Relaxed structures from a DFT study of a free-standing (100) film of 6 cation layers cut from rock salt (Fm-3m) MgO; bare

They can include metastable forms, forms that only their symmetry keeps from distorting, and reference structures, such as a clean host or a free molecule. Many lattices were held, and may come from another functional. Learned potentials proposed many of the starting structures, and made any amorphous part.

A film (6 Mg and 6 O atoms), relaxed in r2SCAN+rVV10:
12
Lattice="2.9606 0 0 0 2.9606 0 0 0 24.5" pbc="T T F"
Mg 1.485 1.467 7.036
O 0.005 2.948 6.993
O 1.485 1.468 9.114
Mg 0.005 2.948 9.107
Mg 1.485 1.468 11.204
O 0.005 2.948 11.203
O 1.486 1.468 13.297
Mg 0.005 2.948 13.296
Mg 1.486 1.468 15.393
O 0.005 2.948 15.386
O 1.486 1.467 17.507
Mg 0.006 2.948 17.463
